Relaxed structures: AuIn2

Biaxial strain was applied to AuIn2 in the (100) plane. Positive strain is tensile. The atoms and the rest of the lattice relaxed, so that the only stress is the imposed one.

AuIn2 (Pnma), relaxed in r2SCAN (VASP):
{"group": "Pnma", "cell": {"a": 7.52, "b": 4.175, "c": 8.617}, "sites": [["Au", "4c", 0.2435, 0.25, 0.8665], ["In", "4c", 0.0405, 0.25, 0.1621], ["In", "4c", 0.1346, 0.25, 0.5618]]}

AuIn2 (Pnma), relaxed in PBEsol (GPAW):
{"group": "Pnma", "cell": {"a": 7.39, "b": 4.124, "c": 8.591}, "sites": [["Au", "4c", 0.2481, 0.25, 0.8626], ["In", "4c", 0.0402, 0.25, 0.1612], ["In", "4c", 0.1369, 0.25, 0.56]]}

AuIn2 (Pnma), -1.6% biaxial strain in the (100) plane, relaxed in r2SCAN (VASP):
{"group": "Pnma", "cell": {"a": 7.686, "b": 4.107, "c": 8.48}, "sites": [["Au", "4c", 0.2407, 0.25, 0.8709], ["In", "4c", 0.0402, 0.25, 0.1625], ["In", "4c", 0.1298, 0.25, 0.565]]}

AuIn2 (Pnma), -1.6% biaxial strain in the (100) plane, relaxed in PBEsol (GPAW):
{"group": "Pnma", "cell": {"a": 7.555, "b": 4.058, "c": 8.452}, "sites": [["Au", "4c", 0.2461, 0.25, 0.8662], ["In", "4c", 0.0406, 0.25, 0.1605], ["In", "4c", 0.1317, 0.25, 0.5635]]}

AuIn2 (Pnma), -0.8% biaxial strain in the (100) plane, relaxed in r2SCAN (VASP):
{"group": "Pnma", "cell": {"a": 7.605, "b": 4.141, "c": 8.549}, "sites": [["Au", "4c", 0.2416, 0.25, 0.8693], ["In", "4c", 0.0403, 0.25, 0.1624], ["In", "4c", 0.132, 0.25, 0.5638]]}

AuIn2 (Pnma), -0.8% biaxial strain in the (100) plane, relaxed in PBEsol (GPAW):
{"group": "Pnma", "cell": {"a": 7.464, "b": 4.091, "c": 8.52}, "sites": [["Au", "4c", 0.2472, 0.25, 0.8635], ["In", "4c", 0.0406, 0.25, 0.1607], ["In", "4c", 0.1346, 0.25, 0.561]]}

AuIn2 (Pnma), +0.8% biaxial strain in the (100) plane, relaxed in r2SCAN (VASP):
{"group": "Pnma", "cell": {"a": 7.45, "b": 4.208, "c": 8.687}, "sites": [["Au", "4c", 0.2453, 0.25, 0.8653], ["In", "4c", 0.04, 0.25, 0.1621], ["In", "4c", 0.1367, 0.25, 0.561]]}

AuIn2 (Pnma), +0.8% biaxial strain in the (100) plane, relaxed in PBEsol (GPAW):
{"group": "Pnma", "cell": {"a": 7.313, "b": 4.157, "c": 8.658}, "sites": [["Au", "4c", 0.2497, 0.75, 0.3614], ["In", "4c", 0.0395, 0.25, 0.1615], ["In", "4c", 0.1394, 0.25, 0.5589]]}

AuIn2 (Pnma), +1.6% biaxial strain in the (100) plane, relaxed in r2SCAN (VASP):
{"group": "Pnma", "cell": {"a": 7.352, "b": 4.241, "c": 8.756}, "sites": [["Au", "4c", 0.2495, 0.75, 0.3623], ["In", "4c", 0.0389, 0.25, 0.1616], ["In", "4c", 0.1404, 0.25, 0.5589]]}

AuIn2 (Pnma), +1.6% biaxial strain in the (100) plane, relaxed in PBEsol (GPAW):
{"group": "Pnma", "cell": {"a": 7.242, "b": 4.19, "c": 8.727}, "sites": [["Au", "4c", 0.2472, 0.75, 0.3595], ["In", "4c", 0.0387, 0.25, 0.1618], ["In", "4c", 0.1424, 0.25, 0.5572]]}

AuIn2 (Pnma), +1.6% biaxial strain in the (100) plane, other dimensions held, relaxed in r2SCAN (VASP):
{"group": "Pnma", "cell": {"a": 7.522, "b": 4.241, "c": 8.756}, "sites": [["Au", "4c", 0.2455, 0.25, 0.8676], ["In", "4c", 0.0381, 0.25, 0.162], ["In", "4c", 0.1366, 0.25, 0.5629]]}

AuIn2 (Pnma), +1.6% biaxial strain in the (100) plane, other dimensions held, relaxed in PBEsol (GPAW):
{"group": "Pnma", "cell": {"a": 7.394, "b": 4.19, "c": 8.727}, "sites": [["Au", "4c", 0.2482, 0.75, 0.3623], ["In", "4c", 0.0376, 0.25, 0.1614], ["In", "4c", 0.1399, 0.25, 0.56]]}
